Relaxed surfaces of WCo5 (P63/mmc)

Miller indices refer to the conventional cell with roughly a = 5.1 Å, c = 12.3 Å. A slab's termination, or an adsorbate's site, needn't be the most stable one. Unless it was free, the lattice is the bulk crystal's, which may come from another functional.

A (0001) slab (20 Co and 4 W atoms, net moment 22.7 μB), relaxed in r2SCAN with the first 8 atoms held:
24
Lattice="5.0281 0 0 -2.514 4.3544 0 0 0 24.9727" pbc="T T F"
Co 0 1.414 11.475
Co 2.514 1.451 11.475
Co -1.289 3.647 11.475
Co 1.289 3.647 11.475
Co 1.24 0.716 13.497
Co 3.788 0.716 13.497
Co 2.514 2.923 13.497
W 0 2.903 13.558
Co 0 1.433 7.383
Co -1.273 3.638 7.383
Co 1.273 3.638 7.383
W 2.514 1.451 7.497
Co 1.248 0.72 9.444
Co 3.78 0.72 9.444
W 0 2.903 9.363
Co 2.514 2.914 9.444
W 2.514 1.451 15.507
Co 0 1.425 15.619
Co -1.28 3.642 15.619
Co 1.28 3.642 15.619
Co 0 2.903 17.487
Co 1.252 0.723 17.595
Co 3.776 0.723 17.595
Co 2.514 2.909 17.595

A (10-10) slab (60 Co and 12 W atoms, net moment 69.6 μB), relaxed in r2SCAN:
72
Lattice="5.0281 0 0 0 12.255 0 0 0 26.389" pbc="T T F"
Co 1.249 1.11 7.414
Co 3.779 1.11 7.414
Co 1.249 5.018 7.414
Co 3.779 5.018 7.414
Co 1.216 9.191 7.491
Co 3.812 9.191 7.491
Co 0 3.064 8.063
Co 0 7.129 8.066
W 2.514 7.092 8.123
Co 0 11.253 8.066
W 2.514 11.29 8.123
Co 2.514 3.064 8.216
W 0 0.982 9.558
Co 2.514 1.031 9.612
W 0 5.145 9.558
Co 2.514 5.096 9.612
Co 0 9.191 9.555
Co 2.514 9.191 9.608
Co 1.281 3.064 10.328
Co 3.747 3.064 10.328
Co 1.273 7.162 10.275
Co 3.755 7.162 10.275
Co 1.273 11.22 10.275
Co 3.755 11.22 10.275
Co 1.269 1.042 11.745
Co 3.759 1.042 11.745
Co 1.269 5.086 11.745
Co 3.759 5.086 11.745
Co 1.286 9.191 11.722
Co 3.742 9.191 11.722
Co 2.514 3.064 12.445
Co 2.514 7.159 12.433
Co 2.514 11.224 12.433
Co 0 3.064 12.5
W 0 7.114 12.465
W 0 11.269 12.465
W 2.514 0.986 13.924
W 2.514 5.141 13.924
Co 0 9.191 13.944
Co 2.514 9.191 13.889
Co 0 1.031 13.956
Co 0 5.096 13.956
Co 1.245 7.169 14.644
Co 3.783 7.169 14.644
Co 1.245 11.213 14.644
Co 3.783 11.213 14.644
Co 1.228 3.064 14.667
Co 3.8 3.064 14.667
Co 1.241 1.035 16.114
Co 3.787 1.035 16.114
Co 1.241 5.093 16.114
Co 3.787 5.093 16.114
Co 1.233 9.191 16.061
Co 3.795 9.191 16.061
Co 0 3.064 16.781
Co 2.514 3.064 16.834
W 2.514 7.11 16.831
Co 0 7.159 16.777
Co 0 11.224 16.777
W 2.514 11.273 16.831
Co 0 9.191 18.173
W 0 0.965 18.266
Co 2.514 1.002 18.323
Co 2.514 5.126 18.323
W 0 5.163 18.266
Co 2.514 9.191 18.326
Co 1.298 3.064 18.898
Co 3.731 3.064 18.898
Co 1.265 7.237 18.975
Co 3.763 7.237 18.975
Co 1.265 11.145 18.975
Co 3.763 11.145 18.975

A (10-11) slab (60 Co and 12 W atoms, net moment 72 μB), relaxed in r2SCAN:
72
Lattice="5.0281 0 0 2.514 13.0056 0 0 0 26.4355" pbc="T T F"
Co 5.028 2.338 7.444
Co 1.246 4.473 7.396
Co 3.782 4.473 7.396
Co 2.514 2.362 7.599
Co 3.802 10.768 8.041
Co 6.254 10.768 8.041
W 2.514 12.957 8.177
Co 5.028 12.984 8.156
W 2.514 6.17 8.733
Co 5.028 6.271 8.706
Co 3.817 8.436 8.735
Co 6.239 8.436 8.735
W 5.028 3.874 9.445
Co 1.281 1.635 9.52
Co 3.747 1.635 9.52
Co 2.514 3.797 9.506
Co 5.028 10.084 10.122
W 2.514 10.161 10.106
Co 3.778 12.292 10.161
Co 6.278 12.292 10.161
Co 1.274 5.535 10.793
Co 3.754 5.535 10.793
Co 2.514 7.684 10.822
Co 5.028 7.701 10.803
Co 2.514 0.939 11.513
Co 1.269 3.09 11.506
Co 3.759 3.09 11.506
Co 5.028 0.939 11.579
Co 3.751 9.352 12.174
Co 6.305 9.352 12.174
Co 2.514 11.548 12.232
W 5.028 11.5 12.221
Co 2.514 4.813 12.835
Co 3.74 6.969 12.816
Co 6.316 6.969 12.816
W 5.028 4.766 12.854
Co 1.226 0.205 13.62
Co 3.802 0.205 13.62
W 2.514 2.408 13.582
Co 5.028 2.361 13.6
Co 2.514 8.632 14.203
W 5.028 8.68 14.214
Co 3.751 10.828 14.262
Co 6.305 10.828 14.262
Co 1.245 4.084 14.93
Co 3.783 4.084 14.93
Co 2.514 6.235 14.857
Co 5.028 6.235 14.922
Co 1.24 1.639 15.642
Co 3.788 1.639 15.642
Co 2.514 12.495 15.614
Co 5.028 12.479 15.632
Co 3.778 7.887 16.275
Co 6.278 7.887 16.275
W 2.514 10.019 16.33
Co 5.028 10.096 16.313
Co 5.028 3.377 16.929
Co 1.233 5.539 16.916
Co 3.795 5.539 16.916
W 2.514 3.3 16.991
Co 2.514 0.903 17.73
W 5.028 1.004 17.702
Co 3.817 11.744 17.7
Co 6.239 11.744 17.7
W 2.514 7.222 18.259
Co 5.028 7.195 18.28
Co 3.802 9.411 18.394
Co 6.254 9.411 18.394
Co 5.028 4.812 18.837
Co 1.268 2.701 19.04
Co 3.76 2.701 19.04
Co 2.514 4.836 18.991

A (10-12) slab (60 Co and 12 W atoms, net moment 71.2 μB), relaxed in r2SCAN:
72
Lattice="5.0281 0 0 0 15.0343 0 0 0 25.3489" pbc="T T F"
Co 1.283 3.884 7.509
Co 3.745 3.884 7.509
Co 2.514 5.949 7.94
Co 0 8.212 7.874
Co 0 5.804 8.105
W 2.514 8.506 8.142
Co 1.205 10.519 8.514
Co 3.824 10.519 8.514
Co 1.257 12.876 8.571
Co 3.771 12.876 8.571
W 0 2.271 9.009
W 2.514 0.132 9.114
Co 2.514 2.512 9.14
Co 0 14.919 9.184
Co 1.279 4.531 9.728
Co 3.749 4.531 9.728
Co 1.28 7.042 9.734
Co 3.748 7.042 9.734
W 0 9.135 10.238
Co 2.514 11.643 10.333
Co 0 11.688 10.29
Co 2.514 9.131 10.352
Co 1.268 13.724 10.844
Co 3.76 13.724 10.844
Co 1.25 1.199 10.909
Co 3.778 1.199 10.909
Co 0 3.228 11.433
Co 2.514 3.273 11.513
W 0 5.839 11.549
Co 2.514 5.785 11.472
Co 1.277 7.914 12.096
Co 3.751 7.914 12.096
Co 1.284 10.374 12.107
Co 3.744 10.374 12.107
Co 2.514 12.446 12.693
W 0 12.52 12.688
W 2.514 14.926 12.661
Co 0 15 12.656
Co 1.23 2.038 13.242
Co 3.798 2.038 13.242
Co 1.237 4.497 13.253
Co 3.791 4.497 13.253
W 2.514 6.573 13.8
Co 0 9.139 13.836
Co 0 6.627 13.877
Co 2.514 9.184 13.916
Co 1.264 11.213 14.44
Co 3.764 11.213 14.44
Co 1.246 13.722 14.505
Co 3.782 13.722 14.505
Co 0 0.769 15.016
Co 0 3.281 14.997
Co 2.514 0.724 15.059
W 2.514 3.277 15.111
Co 1.234 5.37 15.615
Co 3.794 5.37 15.615
Co 1.235 7.881 15.621
Co 3.793 7.881 15.621
Co 0 9.9 16.209
W 0 12.28 16.235
Co 2.514 12.527 16.165
W 2.514 10.14 16.34
Co 1.309 1.893 16.835
Co 3.719 1.893 16.835
Co 1.257 14.57 16.778
Co 3.771 14.57 16.778
W 0 3.906 17.207
Co 2.514 6.608 17.244
Co 0 6.463 17.409
Co 2.514 4.2 17.475
Co 1.231 8.528 17.84
Co 3.797 8.528 17.84
